Relaxed structures from a DFT study of these cases:
- W on In's site with added H near the interface of amorphous Al2O3 on amorphous In3GaZn2O8
- W on In's site near the interface of amorphous Al2O3 on amorphous In3GaZn2O8

They can include metastable forms and reference structures, such as a clean host or a free molecule. Learned potentials proposed many of the starting structures, and made any amorphous part.

A periodic cell (Al52Ga10HIn29O158WZn20, charge +4), relaxed in r2SCAN:
271
Lattice="11 0 0 0 11 0 0 0 26.1985" pbc="T T T"
O 0.282 10.056 0.229
O 7.497 9.47 0.269
In 8.249 3.5 0.413
In 2.537 3.759 0.679
O 5.554 7.147 0.684
Zn 6.878 0.215 0.846
Zn 3.551 0.352 0.769
O 9.154 5.187 1.091
Ga 5.726 5.263 1.094
In 3.453 7.438 1.081
In 9.345 9.095 1.1
O 5.977 3.196 1.222
O 1.29 7.717 1.187
In 0.028 6.034 1.417
O 3.846 5.212 1.452
Zn 0.038 2.448 1.627
O 3.243 9.681 1.73
O 9.176 2.232 1.765
O 3.3 2.03 1.965
Zn 1.309 9.689 1.951
O 1.012 3.991 2.313
O 5.827 0.081 2.522
O 0.85 0.782 2.546
O 9.356 7.514 2.482
O 8.793 10.511 2.611
Zn 8.382 5.752 2.768
In 5.327 2.12 2.853
O 6.444 5.626 2.91
O 3.916 7.282 3.153
Ga 10.296 0.135 3.443
Zn 4.169 5.231 3.432
Ga 2.319 1.488 3.474
In 4.312 9.47 3.507
Zn 8.835 2.744 3.564
O 0.182 9.452 3.647
O 0.481 6.508 3.664
O 7.141 1.961 4.034
O 9.383 4.518 4.091
Zn 2.248 7.109 4.151
Ga 10.147 7.767 4.164
In 7.249 10.657 4.202
O 3.501 0.33 4.344
O 4.716 3.548 4.297
In 0.609 4.439 4.349
O 6.092 8.893 4.363
O 10.048 1.5 4.614
O 2.637 5.316 4.837
In 6.397 6.87 4.754
O 1.75 2.541 4.894
O 8.529 7.128 5.139
O 2.895 8.681 5.137
Zn 1.163 9.533 5.314
In 6.347 2.888 5.718
O 8.799 10.145 5.672
O 6.293 0.42 6.033
In 3.213 3.769 6.002
O 6.795 5.014 5.988
O 10.867 8.137 5.982
Zn 4.31 0.448 6.096
In 8.949 5.032 6.115
O 0.091 4.795 6.397
In 9.231 1.044 6.472
Zn 1.288 1.532 6.54
O 5.342 7.076 6.645
O 4.544 2.323 6.677
O 8.232 2.956 6.787
O 1.507 10.597 6.85
In 3.779 8.281 6.949
In 8.874 8.423 6.928
Zn 0.393 6.563 7.043
O 10.772 1.62 7.685
O 2.181 2.902 7.719
Zn 5.965 5.585 7.71
O 9.382 6.464 7.75
O 4.348 10.131 7.773
O 4.178 4.72 7.965
O 1.878 7.737 7.965
In 6.477 10.739 8.014
Ga 0.996 9.5 8.182
O 7.349 8.814 8.33
O 8.379 0.581 8.373
H 3.544 5.252 8.461
In 4.068 2.63 8.742
O 10.256 9.219 8.824
O 5.999 1.747 8.872
In 7.875 2.734 8.864
In 0.461 3.076 8.978
O 6.908 4.779 9.309
Zn 8.78 5.593 9.342
O 9.582 3.839 9.672
Zn 1.896 7.616 9.944
O 1.857 9.672 9.861
In 3.998 10.143 9.933
O 3.251 1.13 10.003
In 9.396 0.117 10.073
O 4.734 8.013 10.222
Ga 10.039 8.081 10.333
In 6.839 8.411 10.319
O 6.099 10.42 10.3
O 10.887 1.475 10.501
O 1.817 3.717 10.457
Zn 1.5 0.486 10.628
O 0.273 6.786 10.617
O 8.481 7.081 10.632
O 4.719 3.132 10.782
Zn 6.075 1.362 10.867
O 8.042 1.727 10.853
In 6.171 4.418 11.328
O 2.815 6.811 11.411
O 9.759 9.557 11.493
Ga 3.046 2.678 11.568
In 9.524 2.828 11.791
In 1.411 5.236 11.914
W 4.363 7.526 12.125
O 3.773 9.578 12.079
O 5.34 6.054 12.216
O 2.161 1.167 12.363
O 7.91 4.456 12.442
Zn 9.182 5.984 12.44
O 6.168 8.474 12.463
O 10.55 4.443 12.554
O 5.438 1.202 12.704
O 2.935 4.039 12.807
Zn 5.566 10.333 12.876
O 10.016 1.316 13.239
Ga 9.974 9.091 13.302
O 8.849 7.598 13.45
Ga 0.823 1.41 13.578
O 0.706 8.477 13.631
In 2.435 9.731 13.613
O 3.768 7.678 13.831
O 5.75 3.899 13.938
O 1.04 5.786 13.975
Ga 5.98 2.079 14.189
Al 7.593 4.282 14.255
Zn 3.9 4.432 14.331
Al 0.049 4.421 14.506
In 7.094 8.226 14.462
O 7.762 2.493 14.554
O 0.916 2.887 14.576
O 6.409 10.223 14.635
O 1.206 10.994 14.656
O 9.333 4.787 14.832
O 9.422 9.941 14.846
Al 0.781 7.215 14.901
In 9.16 1.061 15.206
O 7.185 5.821 15.23
O 3.095 9.475 15.599
O 4.029 5.824 15.754
O 10.275 7.289 15.835
O 5.278 1.523 15.852
Al 3.687 7.747 15.871
O 5.592 7.712 15.923
Al 8.879 6.143 15.987
O 2.007 7.055 16.107
O 3.049 3.544 16.178
Al 6.159 10.978 16.205
Al 5.714 5.874 16.342
Al 9.77 8.958 16.323
Al 1.825 10.561 16.32
Al 1.22 2.743 16.386
O 0.687 4.528 16.371
Al 2.366 5.279 16.526
O 10.332 2.216 16.593
O 8.116 8.213 16.562
O 7.825 0.328 16.767
O 1.991 1.222 16.867
Al 4.519 2.823 16.9
O 0.277 9.744 16.944
O 5.692 4.18 17.072
O 8.75 5.083 17.411
O 5.501 9.83 17.355
Al 9.476 3.457 17.479
Al 6.535 8.258 17.477
O 3.849 7.803 17.83
O 7.825 2.817 17.864
O 6.533 6.387 17.942
Al 7.127 4.465 18.117
O 2.587 10.287 18.136
O 2.473 5.356 18.309
Al 7.819 1.144 18.356
O 4.169 2.062 18.426
Al 4.097 9.454 18.356
Al 2.471 1.203 18.696
O 1.333 2.732 18.7
Al 0.813 9.649 18.681
Al 2.702 6.994 18.91
O 1.301 8.007 19.12
O 6.38 0.563 19.169
O 10.007 3.464 19.17
O 6.806 8.551 19.228
O 9.292 0.86 19.312
Al 1.254 4.444 19.259
O 10.139 9.114 19.275
O 0.034 5.699 19.449
O 0.808 0.298 19.492
Al 10.823 1.897 19.523
Al 7.174 6.809 19.694
O 7.431 4.782 19.854
O 8.912 6.798 19.942
Al 10.648 7.433 19.883
Al 5.024 1.581 19.97
Al 9.392 5.023 19.978
O 4.484 9.398 20.134
Al 6.328 10.003 20.319
Al 9.421 10.353 20.266
O 3.295 0.94 20.379
O 3.398 6.776 20.514
O 1.911 4.319 20.942
O 5.893 6.432 20.885
O 5.858 2.876 20.966
O 7.921 10.243 21.085
O 0.432 1.966 21.232
Al 4.776 7.802 21.291
O 5.504 0.412 21.4
Al 6.078 4.675 21.356
Al 0.926 0.241 21.461
O 2.039 9.857 21.522
Al 3.751 10.546 21.485
O 0.107 7.445 21.601
O 9.792 4.653 21.652
Al 2.944 5.563 21.715
O 10.383 10.447 21.712
O 6.109 8.835 21.955
Al 1.356 3.111 22.13
Al 6.442 1.723 22.316
O 4.343 4.618 22.269
Al 1.639 8.189 22.393
Al 0.051 5.791 22.556
O 3.565 8.253 22.578
O 8.112 2.299 22.709
Al 7.498 9.596 22.677
O 1.825 6.337 22.822
O 7.133 4.871 22.852
O 2.738 2.43 23.035
Al 8.762 4.092 22.999
O 0.602 4.073 23.344
O 3.928 10.916 23.311
O 0.969 0.459 23.405
Al 10.395 10.022 23.415
O 8.927 8.912 23.472
O 6.98 0.095 23.598
Al 4.105 3.423 23.566
O 5.542 2.4 23.723
O 9.767 5.91 23.789
Al 2.598 0.866 23.896
O 0.681 8.829 23.865
O 4.934 6.435 24.157
Al 4.069 7.908 24.221
Al 8.451 1.463 24.27
Al 6.486 5.754 24.273
Al 9.177 7.395 24.437
Al 5.354 10.803 24.38
O 9.783 0.323 24.567
O 9.294 3.374 24.624
O 5.311 9.093 24.84
O 7.487 7.115 24.862
Al 0.027 3.843 24.973
Al 0.462 0.602 25.381
O 3.963 3.382 25.35
O 2.738 8.041 25.356
O 2.277 0.596 25.565
Al 5.651 2.597 25.637
O 6.538 4.584 25.613
Al 0.946 8.406 25.634
O 7.415 1.777 25.696
O 10.197 7.75 25.835
Al 6.477 8.201 25.847
O 5.145 0.762 25.874
O 0.406 2.326 25.877
O 0.956 4.943 26.002

A periodic cell (Al52Ga10HIn29O158WZn20, charge +4), relaxed in r2SCAN:
271
Lattice="11 0 0 0 11 0 0 0 26.1985" pbc="T T T"
O 7.503 9.449 0.248
O 0.315 10.116 0.206
In 8.306 3.489 0.318
In 2.526 3.784 0.616
O 5.596 7.098 0.643
Zn 3.53 0.395 0.751
Zn 6.868 0.181 0.864
Ga 5.73 5.219 1.062
O 9.17 5.192 1.061
In 3.501 7.458 1.074
In 9.358 9.155 1.101
O 5.968 3.186 1.202
O 1.338 7.77 1.203
O 3.849 5.221 1.421
In 0.026 6.103 1.381
Zn 0.04 2.522 1.548
O 9.185 2.252 1.738
O 3.253 9.735 1.727
O 3.299 2.07 1.943
Zn 1.316 9.742 1.932
O 1.017 4.022 2.296
O 5.818 0.076 2.54
O 0.849 0.839 2.501
O 9.306 7.555 2.472
O 8.747 10.572 2.577
Zn 8.359 5.777 2.712
In 5.313 2.126 2.838
O 6.426 5.631 2.905
O 3.965 7.324 3.14
Ga 10.269 0.223 3.36
Ga 2.304 1.54 3.441
Zn 4.188 5.264 3.389
Zn 8.818 2.805 3.517
In 4.314 9.55 3.507
O 0.467 6.57 3.623
O 0.132 9.524 3.594
O 7.138 1.994 4
O 9.345 4.574 4.063
Zn 2.249 7.161 4.072
Ga 10.121 7.816 4.13
In 7.231 10.712 4.223
O 4.718 3.567 4.269
In 0.57 4.496 4.296
O 3.542 0.459 4.356
O 6.041 8.963 4.488
O 10.047 1.56 4.565
In 6.356 6.9 4.731
O 2.624 5.363 4.766
O 1.729 2.573 4.876
O 2.841 8.768 5.04
O 8.492 7.182 5.137
Zn 1.114 9.618 5.261
In 6.386 2.939 5.696
O 8.77 10.219 5.666
In 3.2 3.787 5.871
O 10.85 8.211 5.925
O 6.255 0.559 6.042
O 6.791 5.055 5.995
Zn 4.296 0.624 6.136
In 8.939 5.098 6.099
O 0.075 4.867 6.325
In 9.3 1.105 6.44
O 5.123 6.933 6.524
Zn 1.356 1.606 6.558
O 8.286 2.988 6.744
O 4.597 2.564 6.777
In 3.766 8.361 6.832
O 1.546 10.655 6.806
In 8.873 8.479 6.889
Zn 0.418 6.628 6.974
O 10.846 1.621 7.699
O 2.23 3.12 7.694
Zn 5.828 5.508 7.672
O 9.468 6.558 7.725
O 4.346 10.173 7.739
O 1.879 7.827 7.889
In 6.466 10.822 8.002
Ga 1.022 9.574 8.152
O 8.403 0.603 8.316
O 7.325 8.874 8.266
In 7.911 2.72 8.825
O 10.283 9.279 8.812
O 5.979 1.796 8.917
In 4.071 2.932 8.856
In 0.527 3.076 9.007
O 7.204 4.759 9.127
O 4.594 5.055 9.082
Zn 8.988 5.579 9.279
H 4.661 6.807 9.641
O 9.658 3.792 9.661
Zn 1.962 7.598 9.829
O 1.878 9.707 9.841
O 3.171 1.24 9.91
In 3.945 10.302 9.874
In 9.444 0.103 10.009
O 4.857 7.681 10.082
In 6.868 8.409 10.242
Ga 10.096 8.097 10.299
O 6.002 10.356 10.29
O 10.885 1.477 10.513
O 1.861 3.725 10.481
O 0.321 6.774 10.494
O 8.518 7.101 10.562
Zn 1.5 0.534 10.655
O 8.049 1.609 10.813
In 5.993 4.643 10.824
Zn 6.077 1.391 10.918
O 4.786 3.005 10.989
O 2.805 6.906 11.398
O 9.8 9.545 11.476
Ga 3.057 2.723 11.639
In 9.418 2.808 11.748
In 1.388 5.298 11.842
O 3.756 9.47 12.024
O 7.702 4.466 12.326
O 5.232 5.927 12.257
Zn 8.916 5.997 12.315
W 4.347 7.457 12.253
O 2.186 1.195 12.397
O 10.462 4.471 12.391
O 6.099 8.382 12.398
O 5.393 1.102 12.734
O 2.839 4.101 12.847
Zn 5.552 10.258 12.868
O 10.052 1.432 13.264
Ga 9.948 9.059 13.285
O 8.773 7.597 13.399
Ga 0.85 1.466 13.627
O 0.684 8.429 13.627
In 2.389 9.713 13.565
O 3.752 7.532 13.915
O 0.925 5.732 13.971
Ga 5.909 2.039 14.187
O 5.642 3.858 14.178
Al 7.451 4.249 14.155
Al 10.888 4.348 14.159
O 7.718 2.449 14.396
Zn 3.815 4.444 14.38
In 7.082 8.184 14.525
O 0.873 2.977 14.636
O 6.352 10.144 14.638
O 1.206 10.992 14.632
O 9.28 4.686 14.763
O 9.422 9.952 14.806
Al 0.728 7.163 14.905
In 9.125 1.095 15.195
O 7.177 5.813 15.203
O 3.015 9.362 15.552
O 10.191 7.272 15.781
O 5.25 1.47 15.859
O 3.999 5.773 15.868
Al 8.883 6.038 15.91
Al 3.635 7.656 15.945
O 5.556 7.661 15.951
O 1.927 6.931 16.128
O 2.992 3.515 16.218
Al 6.14 10.939 16.21
Al 9.729 8.964 16.295
Al 1.81 10.506 16.303
Al 1.194 2.673 16.447
Al 5.714 5.82 16.377
O 10.357 2.109 16.607
Al 2.308 5.198 16.648
O 8.063 8.325 16.555
O 7.804 0.338 16.736
O 2.019 1.161 16.835
Al 4.52 2.802 16.894
O 0.59 4.357 16.887
O 0.26 9.695 16.925
O 5.732 4.127 17.12
Al 9.737 3.556 17.441
O 8.809 5.098 17.386
O 5.469 9.802 17.367
Al 6.519 8.24 17.484
O 8.011 2.826 17.833
O 3.797 7.771 17.847
O 6.572 6.368 17.934
Al 7.229 4.402 18.091
O 2.573 10.236 18.115
Al 7.876 1.162 18.325
O 4.184 2.005 18.402
O 2.482 5.318 18.398
Al 4.08 9.415 18.381
Al 2.499 1.138 18.686
O 1.38 2.604 18.746
Al 0.791 9.608 18.672
Al 2.675 6.959 18.957
O 6.439 0.554 19.164
O 10.152 3.492 19.205
Al 1.113 4.379 19.153
O 1.294 7.994 19.156
O 6.805 8.525 19.227
O 9.312 0.849 19.33
O 10.117 9.088 19.272
O 0.805 0.22 19.52
Al 10.859 1.842 19.532
O 0.002 5.731 19.483
Al 7.181 6.783 19.681
O 7.479 4.735 19.838
Al 5.041 1.523 19.93
Al 10.631 7.434 19.928
Al 9.397 5.033 20.042
O 8.891 6.801 20.033
O 4.502 9.356 20.142
Al 6.355 9.968 20.316
Al 9.432 10.338 20.276
O 3.336 0.859 20.353
O 3.418 6.766 20.529
O 5.865 2.834 20.924
O 1.85 4.296 20.882
O 5.899 6.38 20.857
O 7.938 10.205 21.102
O 0.422 1.91 21.254
Al 6.066 4.635 21.315
Al 4.797 7.755 21.299
O 5.524 0.359 21.4
Al 0.925 0.193 21.464
O 2.049 9.83 21.549
Al 3.763 10.482 21.501
Al 2.934 5.495 21.646
O 0.127 7.425 21.635
O 9.747 4.657 21.736
O 10.39 10.397 21.729
O 6.146 8.764 21.948
Al 1.374 3.082 22.086
O 4.338 4.561 22.212
Al 6.399 1.699 22.264
Al 1.675 8.159 22.405
Al 0.13 5.768 22.573
O 3.606 8.276 22.578
O 8.093 2.143 22.702
Al 7.538 9.496 22.674
O 7.129 4.775 22.811
O 1.905 6.324 22.796
Al 8.687 3.871 22.92
O 2.761 2.377 22.972
O 0.688 4.069 23.307
O 3.935 10.889 23.331
O 0.962 0.421 23.43
Al 10.44 9.988 23.435
Al 4.105 3.386 23.529
O 8.977 8.857 23.488
O 6.996 10.969 23.647
O 5.547 2.356 23.695
Al 2.599 0.854 23.885
O 0.722 8.799 23.884
O 10.114 5.955 23.995
O 4.994 6.404 24.086
Al 8.31 1.203 24.243
Al 6.534 5.699 24.235
Al 4.099 7.856 24.205
Al 5.348 10.739 24.402
Al 9.278 7.369 24.485
O 9.768 0.279 24.568
O 9.265 3.511 24.568
O 7.562 7.047 24.833
O 5.337 9.032 24.839
Al 10.966 4.075 24.895
O 3.975 3.375 25.311
Al 0.441 0.696 25.35
O 2.781 8.027 25.355
O 2.264 0.722 25.567
Al 5.66 2.585 25.619
O 6.544 4.532 25.576
O 7.418 1.741 25.681
Al 0.991 8.436 25.651
O 0.34 2.445 25.8
Al 6.532 8.144 25.812
O 5.152 0.736 25.873
O 10.228 7.798 25.913
O 0.997 5.026 25.998

A periodic cell (Al52Ga10HIn29O158WZn20, charge +3, net moment 1 μB), relaxed in r2SCAN:
271
Lattice="11 0 0 0 11 0 0 0 26.1985" pbc="T T T"
O 0.288 10.059 0.219
O 7.502 9.477 0.256
In 8.232 3.51 0.423
In 2.537 3.757 0.679
O 5.543 7.154 0.664
Zn 6.895 0.226 0.845
Zn 3.557 0.353 0.77
O 9.158 5.197 1.068
Ga 5.722 5.27 1.088
In 3.446 7.444 1.08
In 9.349 9.096 1.096
O 5.972 3.192 1.209
O 1.284 7.72 1.174
O 3.843 5.216 1.442
In 0.036 6.028 1.427
Zn 0.033 2.442 1.632
O 3.243 9.681 1.722
O 9.168 2.239 1.757
O 3.294 2.033 1.954
Zn 1.309 9.693 1.952
O 1.009 3.99 2.305
O 5.829 0.091 2.5
O 0.848 0.781 2.542
O 9.364 7.513 2.47
O 8.798 10.52 2.593
Zn 8.388 5.754 2.759
In 5.323 2.122 2.852
O 6.449 5.624 2.879
O 3.91 7.282 3.146
Zn 4.166 5.236 3.428
Ga 10.295 0.128 3.452
Ga 2.319 1.49 3.473
In 4.309 9.472 3.509
Zn 8.833 2.745 3.564
O 0.488 6.506 3.648
O 0.186 9.45 3.64
O 7.138 1.964 4.024
O 9.385 4.522 4.074
Zn 2.249 7.114 4.168
Ga 10.15 7.761 4.16
In 7.249 10.663 4.194
O 3.518 0.344 4.33
O 4.713 3.553 4.286
In 0.61 4.436 4.348
O 6.108 8.891 4.315
O 10.049 1.507 4.604
In 6.399 6.873 4.739
O 2.634 5.314 4.826
O 1.753 2.542 4.891
O 8.531 7.129 5.124
O 2.899 8.693 5.133
Zn 1.157 9.529 5.323
O 8.815 10.15 5.647
In 6.346 2.887 5.717
O 6.29 0.414 6.022
In 3.215 3.776 6.004
O 6.795 5.016 5.963
O 10.87 8.126 5.966
Zn 4.305 0.447 6.101
In 8.947 5.033 6.106
O 0.087 4.798 6.384
In 9.237 1.046 6.469
Zn 1.299 1.534 6.548
O 5.338 7.088 6.616
O 4.544 2.324 6.672
O 8.234 2.958 6.776
In 8.877 8.43 6.92
O 1.5 10.597 6.855
In 3.771 8.284 6.962
Zn 0.392 6.561 7.055
O 10.774 1.64 7.674
O 2.185 2.911 7.721
Zn 5.969 5.607 7.686
O 9.385 6.468 7.737
O 4.345 10.143 7.78
O 4.185 4.728 7.953
O 1.869 7.732 7.97
In 6.473 10.746 8.014
Ga 0.994 9.5 8.196
O 7.337 8.816 8.312
O 8.382 0.585 8.369
H 3.548 5.271 8.435
In 4.07 2.636 8.743
O 10.251 9.208 8.827
O 5.998 1.75 8.871
In 7.881 2.732 8.857
In 0.46 3.079 8.986
O 6.919 4.796 9.273
Zn 8.796 5.598 9.328
O 9.58 3.844 9.685
Zn 1.901 7.602 9.95
O 1.858 9.668 9.873
In 3.993 10.147 9.943
O 3.245 1.146 10.018
In 9.375 0.104 10.092
O 4.747 7.994 10.246
Ga 10.052 8.076 10.343
In 6.849 8.416 10.311
O 6.09 10.423 10.32
O 10.873 1.475 10.501
O 1.814 3.716 10.468
Zn 1.485 0.482 10.635
O 0.279 6.768 10.631
O 8.492 7.067 10.645
O 4.73 3.146 10.787
Zn 6.068 1.376 10.875
O 8.032 1.732 10.858
In 6.194 4.455 11.268
O 2.816 6.806 11.43
O 9.793 9.543 11.517
Ga 3.051 2.668 11.564
In 9.521 2.826 11.792
In 1.405 5.229 11.925
W 4.372 7.51 12.138
O 3.778 9.569 12.088
O 5.324 6.021 12.258
O 2.16 1.157 12.369
Zn 9.156 5.987 12.408
O 7.889 4.457 12.464
O 6.172 8.457 12.479
O 10.537 4.443 12.582
O 5.419 1.201 12.715
O 2.922 4.02 12.817
Zn 5.57 10.329 12.865
O 10.02 1.32 13.247
Ga 9.981 9.068 13.316
O 8.852 7.575 13.481
Ga 0.827 1.405 13.583
In 2.435 9.719 13.614
O 0.713 8.455 13.658
O 3.765 7.672 13.845
O 5.742 3.892 14.027
O 1.053 5.756 14.013
Ga 5.971 2.07 14.198
Al 7.581 4.267 14.272
Zn 3.898 4.447 14.32
O 7.76 2.472 14.549
Al 0.033 4.4 14.505
In 7.09 8.224 14.465
O 0.916 2.877 14.593
O 6.405 10.223 14.639
O 1.205 10.984 14.661
O 9.326 4.743 14.886
Al 0.782 7.196 14.92
O 9.426 9.932 14.854
In 9.165 1.054 15.206
O 7.19 5.814 15.252
O 3.09 9.46 15.611
O 4.025 5.814 15.769
O 5.276 1.515 15.869
O 10.277 7.28 15.853
Al 3.684 7.733 15.872
O 5.59 7.703 15.932
Al 8.877 6.142 15.995
O 2.002 7.04 16.132
O 3.038 3.538 16.199
Al 6.161 10.975 16.21
Al 9.771 8.952 16.328
Al 1.825 10.549 16.319
Al 1.226 2.724 16.397
O 0.66 4.499 16.418
Al 5.712 5.864 16.351
Al 2.354 5.262 16.539
O 10.344 2.187 16.611
O 8.116 8.214 16.571
O 7.827 0.328 16.771
O 2.005 1.206 16.869
Al 4.519 2.822 16.904
O 0.278 9.738 16.951
O 5.694 4.175 17.1
Al 9.526 3.493 17.449
O 8.768 5.113 17.446
O 5.501 9.827 17.361
Al 6.534 8.254 17.477
O 3.846 7.793 17.838
O 7.871 2.835 17.852
O 6.534 6.386 17.951
Al 7.145 4.465 18.119
O 2.587 10.281 18.147
Al 7.834 1.163 18.346
O 2.455 5.347 18.322
O 4.174 2.058 18.43
Al 4.095 9.444 18.354
Al 2.483 1.196 18.696
O 1.351 2.717 18.701
Al 0.815 9.651 18.685
Al 2.69 6.988 18.91
O 1.299 8.013 19.133
O 6.395 0.577 19.165
O 10.062 3.491 19.153
Al 1.211 4.436 19.248
O 6.804 8.553 19.227
O 9.296 0.877 19.319
O 10.135 9.123 19.278
O 0.026 5.727 19.449
O 0.807 0.295 19.497
Al 10.834 1.896 19.511
Al 7.17 6.814 19.695
O 7.44 4.778 19.859
Al 10.64 7.447 19.891
Al 5.031 1.581 19.969
Al 9.39 5.039 19.967
O 8.902 6.812 19.961
O 4.485 9.397 20.132
Al 6.33 10.007 20.309
Al 9.422 10.368 20.266
O 3.297 0.94 20.382
O 3.394 6.778 20.512
O 1.884 4.325 20.937
O 5.888 6.428 20.881
O 5.864 2.872 20.967
O 7.921 10.248 21.079
O 0.427 1.968 21.227
Al 4.774 7.801 21.288
O 5.506 0.409 21.391
Al 6.079 4.671 21.352
Al 0.926 0.245 21.46
O 2.037 9.858 21.519
Al 3.75 10.543 21.481
O 9.795 4.655 21.64
O 0.101 7.453 21.608
Al 2.935 5.559 21.702
O 10.382 10.454 21.714
O 6.112 8.83 21.949
Al 1.346 3.115 22.128
Al 6.45 1.715 22.32
O 4.335 4.614 22.252
Al 1.639 8.194 22.391
Al 0.049 5.793 22.549
O 3.564 8.261 22.573
O 8.117 2.31 22.704
Al 7.495 9.602 22.672
O 7.131 4.877 22.847
O 1.823 6.338 22.815
O 2.733 2.438 23.029
Al 8.767 4.112 22.995
O 0.592 4.075 23.344
O 3.928 10.923 23.304
O 0.973 0.466 23.4
Al 10.391 10.026 23.415
O 8.924 8.918 23.466
O 6.969 0.102 23.581
Al 4.104 3.427 23.558
O 5.541 2.406 23.715
O 9.749 5.91 23.773
Al 2.601 0.875 23.891
O 0.682 8.837 23.86
O 4.928 6.434 24.131
Al 4.068 7.909 24.216
Al 8.48 1.506 24.274
Al 6.481 5.76 24.267
Al 9.171 7.398 24.429
Al 5.354 10.806 24.373
O 9.787 0.334 24.562
O 9.293 3.373 24.619
O 5.31 9.096 24.829
O 7.48 7.123 24.852
Al 0.027 3.842 24.978
O 3.96 3.385 25.34
O 2.736 8.042 25.347
Al 0.469 0.603 25.38
O 2.284 0.603 25.56
Al 5.647 2.595 25.63
O 6.534 4.593 25.606
Al 0.944 8.409 25.63
O 7.416 1.784 25.686
O 10.194 7.759 25.818
Al 6.476 8.211 25.842
O 5.143 0.765 25.862
O 0.404 2.326 25.876
O 0.958 4.946 25.996
